Relaxed structures: Fd-3m ZnGa2O4(100) on Pnma SrHfO3(010)

1 cell of ZnGa2O4(100) on 1 of SrHfO3(010), with [01-1] along [001]; the film is strained by −1.8% and −2.1% in the plane and +2.4% along its normal. The learned potential PET-MAD placed the film on the substrate, for up to three pairs of terminations. DFT then relaxed up to 6 Å on each side of the interface, with the rest of the substrate held and the rest of the film rigid, and the same atoms of each slab alone.

The strained slab of Fd-3m ZnGa2O4(100) alone (18 Ga, 36 O and 9 Zn atoms), relaxed in r2SCAN+rVV10:
63
Lattice="5.7614 0 0 0 5.779 0 0 0 33.6" pbc="T T F"
O 3.357 1.529 6.92
O 0.621 2.996 7.426
Ga 4.783 2.261 7.505
Zn 1.962 1.606 8.177
O 4.838 5.544 9.149
Ga 0.48 4.204 9.168
O 4.657 2.948 9.322
O 1.888 5.64 9.303
Ga 3.393 4.401 9.534
O 1.983 3.028 9.57
Zn 4.725 1.285 10.421
O 0.54 4.331 11.327
O 3.192 4.393 11.438
Ga 1.807 0.001 11.463
Ga 1.857 2.9 11.498
O 0.515 1.438 11.591
O 3.169 1.423 11.6
Zn 4.792 4.325 12.556
O 1.849 0.1 13.485
O 1.84 2.766 13.485
Ga 0.404 1.433 13.604
Ga 3.284 1.433 13.605
O 4.73 0.101 13.727
O 4.721 2.766 13.727
Zn 1.844 4.323 14.669
O 0.291 1.438 15.614
O 3.397 1.429 15.616
Ga 4.724 2.878 15.736
Ga 4.725 5.767 15.737
O 0.291 4.327 15.857
O 3.396 4.319 15.857
Zn 1.843 1.434 16.804
O 4.73 2.99 17.746
O 4.721 5.656 17.746
Ga 0.404 4.323 17.867
Ga 3.284 4.323 17.866
O 1.849 2.991 17.988
O 1.84 5.655 17.988
Zn 4.725 1.433 18.93
O 0.516 4.319 19.878
O 3.172 4.327 19.876
Ga 1.844 2.878 19.999
Ga 1.844 5.767 19.997
O 0.515 1.429 20.118
O 3.172 1.437 20.118
Zn 4.725 4.253 21.051
O 1.83 0.106 22.006
O 1.845 2.765 22.012
Ga 3.305 1.421 22.105
Ga 0.413 1.468 22.135
O 4.794 0.081 22.169
O 4.734 2.741 22.279
Zn 1.693 4.322 23.177
O 3.432 1.297 24.038
Ga 4.803 5.662 24.078
O 0.273 1.39 24.32
O 3.353 4.394 24.282
Ga 4.609 2.803 24.442
O 0.183 4.212 24.456
Zn 2.012 1.302 25.427
Ga 2.684 4.266 26.101
O 3.42 2.664 26.181
O 1.949 5.691 26.693

The interface (18 Ga, 10 Hf, 66 O, 10 Sr and 9 Zn atoms), relaxed in r2SCAN+rVV10:
113
Lattice="5.7614 0 0 0 5.779 0 0 0 53.76" pbc="T T F"
O 3.241 2.734 6.875
O 5.402 5.622 6.874
Sr 2.999 0.218 7.014
Sr 5.648 3.11 7.018
O 1.177 1.712 8.636
O 1.706 4.602 8.637
Hf 0.015 0.022 8.87
Hf 2.866 2.91 8.87
O 4.068 1.192 9.158
O 4.577 4.08 9.158
O 0.386 0.096 10.953
Sr 5.743 2.741 10.97
O 2.497 2.986 10.953
Sr 2.902 5.629 10.969
O 4.139 1.263 12.693
O 4.503 4.152 12.693
Hf 0 0 12.984
Hf 2.881 2.889 12.984
O 1.258 1.627 13.276
O 1.622 4.516 13.276
Sr 2.851 0.141 15.021
O 3.273 2.81 15.021
Sr 0.03 3.031 15.021
O 5.369 5.7 15.021
O 1.258 1.627 16.766
O 1.622 4.516 16.766
Hf 0 0 17.058
Hf 2.881 2.889 17.058
O 4.139 1.263 17.349
O 4.503 4.152 17.349
O 0.393 0.079 19.094
Sr 5.731 2.748 19.094
O 2.488 2.969 19.094
Sr 2.91 5.638 19.094
O 4.138 1.264 20.811
O 4.5 4.148 20.867
Hf 2.869 2.875 21.127
Hf 0.003 5.773 21.12
O 1.249 1.631 21.37
O 1.619 4.514 21.455
Sr 2.86 0.129 23.207
O 5.363 0.072 23.153
O 3.245 2.725 23.178
Sr 5.758 2.936 23.184
O 1.323 1.542 24.829
O 1.548 4.432 24.856
Hf 0.032 5.719 25.12
Hf 2.842 2.94 25.158
O 4.479 4.141 25.209
O 4.094 1.219 25.482
O 0.046 0.365 27.238
Ga 4.324 1.421 27.298
O 2.956 2.657 27.424
Zn 1.11 0.152 28.69
O 4.467 1.659 29.323
Ga 2.971 3.063 29.266
O 4.433 4.286 29.438
O 1.517 4.334 29.617
O 1.51 1.746 29.682
Ga 0.008 3.033 29.746
Zn 4.45 0.085 30.559
O 2.901 3.028 31.517
O 0.249 3.03 31.631
Ga 1.618 1.595 31.667
Ga 1.621 4.461 31.671
O 0.274 0.133 31.757
O 2.926 0.139 31.772
Zn 4.405 3.03 32.739
O 1.592 1.472 33.664
O 1.601 4.585 33.664
Ga 0.156 0.139 33.784
Ga 3.036 0.139 33.785
O 4.473 1.472 33.906
O 4.482 4.586 33.907
Zn 1.597 3.029 34.849
O 0.043 0.143 35.794
O 3.149 0.135 35.796
Ga 4.477 1.583 35.916
Ga 4.477 4.473 35.917
O 0.043 3.033 36.036
O 3.148 3.024 36.036
Zn 1.595 0.14 36.983
O 4.482 1.695 37.926
O 4.473 4.361 37.926
Ga 0.156 3.028 38.047
Ga 3.037 3.029 38.045
O 1.602 1.696 38.168
O 1.592 4.361 38.168
Zn 4.477 0.139 39.11
O 0.268 3.025 40.057
O 2.924 3.033 40.055
Ga 1.597 1.583 40.178
Ga 1.596 4.473 40.177
O 0.267 0.135 40.298
O 2.924 0.143 40.298
Zn 4.476 3.111 41.233
O 1.582 1.46 42.195
O 1.593 4.587 42.185
Ga 0.152 0.113 42.297
Ga 3.043 0.124 42.307
O 4.5 1.482 42.328
O 4.485 4.618 42.465
Zn 1.483 3.046 43.364
Ga 4.499 1.723 44.212
O 3.179 0.248 44.293
O 0.035 0.233 44.427
O 3.092 3.003 44.505
O 5.717 3.093 44.559
Ga 4.474 4.555 44.701
Zn 1.632 0.664 45.432
Ga 2.836 3.121 46.449
O 3.881 4.516 46.515
O 1.913 1.742 46.913

The strained slab of Fd-3m ZnGa2O4(100) alone (18 Ga, 36 O and 9 Zn atoms), relaxed in r2SCAN+rVV10:
63
Lattice="5.7614 0 0 0 5.779 0 0 0 33.6" pbc="T T F"
O 5.727 0.439 6.873
Ga 4.359 1.384 7.322
O 2.967 2.431 7.27
Zn 1.025 0.152 8.366
Ga 2.925 3.011 9.084
O 4.39 4.255 9.224
O 4.478 1.625 9.272
O 1.476 4.336 9.368
O 1.463 1.706 9.494
Ga 5.752 3.032 9.579
Zn 4.432 0.013 10.411
O 2.868 3.017 11.32
Ga 1.587 1.572 11.475
O 0.231 3.031 11.457
Ga 1.598 4.451 11.487
O 0.252 0.108 11.589
O 2.899 0.119 11.596
Zn 4.372 3.01 12.555
O 1.567 1.454 13.484
O 1.576 4.567 13.484
Ga 0.13 0.121 13.603
Ga 3.011 0.121 13.605
O 4.448 1.453 13.726
O 4.457 4.568 13.726
Zn 1.571 3.01 14.668
O 0.018 0.125 15.614
O 3.123 0.117 15.616
Ga 4.451 1.565 15.736
Ga 4.452 4.455 15.736
O 0.018 3.014 15.856
O 3.122 3.006 15.856
Zn 1.57 0.122 16.803
O 4.457 1.677 17.745
O 4.447 4.343 17.745
Ga 0.13 3.01 17.866
Ga 3.011 3.01 17.865
O 1.576 1.678 17.988
O 1.567 4.343 17.988
Zn 4.452 0.121 18.93
O 0.243 3.006 19.877
O 2.899 3.015 19.875
Ga 1.571 1.565 19.998
Ga 1.571 4.455 19.997
O 0.242 0.116 20.118
O 2.898 0.125 20.117
Zn 4.45 3.093 21.052
O 1.556 1.442 22.015
O 1.568 4.568 22.005
Ga 0.127 0.094 22.117
Ga 3.018 0.106 22.127
O 4.475 1.464 22.148
O 4.46 4.6 22.284
Zn 1.458 3.028 23.183
Ga 4.473 1.705 24.032
O 3.153 0.23 24.113
O 0.01 0.215 24.247
O 3.067 2.984 24.325
O 5.692 3.074 24.379
Ga 4.448 4.537 24.521
Zn 1.606 0.645 25.252
Ga 2.81 3.103 26.269
O 3.855 4.498 26.335
O 1.887 1.724 26.733

The interface (18 Ga, 10 Hf, 66 O, 10 Sr and 9 Zn atoms), relaxed in r2SCAN+rVV10:
113
Lattice="5.7614 0 0 0 5.779 0 0 0 53.76" pbc="T T F"
O 4.234 1.351 7.037
O 4.414 4.239 7.03
Hf 5.706 0.008 7.286
Hf 2.937 2.899 7.287
O 1.383 1.493 7.468
O 1.503 4.384 7.468
Sr 2.836 0.076 9.1
Sr 0.044 2.965 9.097
O 3.25 2.837 9.226
O 5.396 5.722 9.225
O 1.238 1.646 10.966
O 1.643 4.537 10.969
Hf 2.87 2.878 11.271
Hf 0.008 5.767 11.272
O 4.139 1.263 11.55
O 4.503 4.152 11.55
O 0.393 0.079 13.295
Sr 5.731 2.748 13.295
O 2.488 2.969 13.295
Sr 2.91 5.638 13.295
O 4.139 1.263 15.04
O 4.503 4.152 15.04
Hf 0 0 15.331
Hf 2.881 2.889 15.331
O 1.258 1.627 15.623
O 1.622 4.516 15.623
Sr 2.851 0.141 17.368
O 3.273 2.81 17.368
Sr 0.03 3.031 17.368
O 5.369 5.7 17.368
O 1.258 1.627 19.113
O 1.622 4.516 19.113
Hf 0 0 19.405
Hf 2.881 2.889 19.405
O 4.139 1.263 19.696
O 4.503 4.152 19.696
Sr 5.729 2.797 21.449
Sr 2.879 5.643 21.429
O 0.338 5.702 21.438
O 2.583 3.075 21.454
O 4.097 1.227 23.135
O 1.189 1.706 23.394
Hf 2.868 2.818 23.45
Hf 0.045 0.023 23.564
O 4.498 4.121 23.559
O 1.658 4.505 23.834
Sr 0.136 2.909 25.376
O 5.537 0.482 25.468
Sr 3.106 5.702 25.488
O 2.82 2.308 25.62
O 4.462 4.065 27.092
O 1.551 4.313 27.131
Ga 2.93 3.196 27.207
Zn 0.095 4.303 28.275
O 2.954 2.579 29.126
O 2.986 0.062 29.32
Ga 1.568 1.265 29.526
Ga 4.38 1.29 29.517
O 0.095 2.575 29.488
O 0.088 0.009 29.551
Zn 2.97 4.207 30.334
O 1.415 1.318 31.462
O 4.527 1.326 31.459
Ga 0.093 2.77 31.513
Ga 0.086 5.632 31.542
O 1.433 4.193 31.619
O 4.507 4.192 31.619
Zn 2.972 1.302 32.621
O 0.085 2.858 33.526
O 0.094 5.524 33.526
Ga 1.529 4.191 33.647
Ga 4.41 4.19 33.645
O 2.966 2.858 33.768
O 2.975 5.522 33.768
Zn 0.09 1.301 34.71
O 1.642 4.194 35.657
O 4.298 4.186 35.655
Ga 2.97 2.746 35.777
Ga 2.97 5.636 35.778
O 1.641 1.305 35.898
O 4.298 1.297 35.898
Zn 0.088 4.189 36.845
O 2.975 2.634 37.787
O 2.966 5.747 37.787
Ga 1.53 1.301 37.907
Ga 4.41 1.301 37.908
O 0.095 2.633 38.03
O 0.085 5.747 38.029
Zn 2.97 4.191 38.972
O 1.417 1.297 39.917
O 4.522 1.305 39.919
Ga 0.09 2.746 40.04
Ga 0.089 5.636 40.039
O 1.417 4.186 40.159
O 4.521 4.195 40.16
Zn 2.97 1.371 41.092
O 0.075 5.518 42.047
O 0.09 2.859 42.053
Ga 1.55 4.203 42.146
Ga 4.42 4.155 42.176
O 3.039 5.543 42.21
O 2.979 2.883 42.32
Zn 5.7 1.301 43.218
O 1.677 4.327 44.079
Ga 3.048 5.74 44.12
O 1.598 1.23 44.323
O 4.279 4.234 44.361
O 4.189 1.412 44.497
Ga 2.854 2.821 44.483
Zn 0.257 4.321 45.468
Ga 0.929 1.358 46.142
O 1.665 2.959 46.223
O 0.194 5.712 46.734
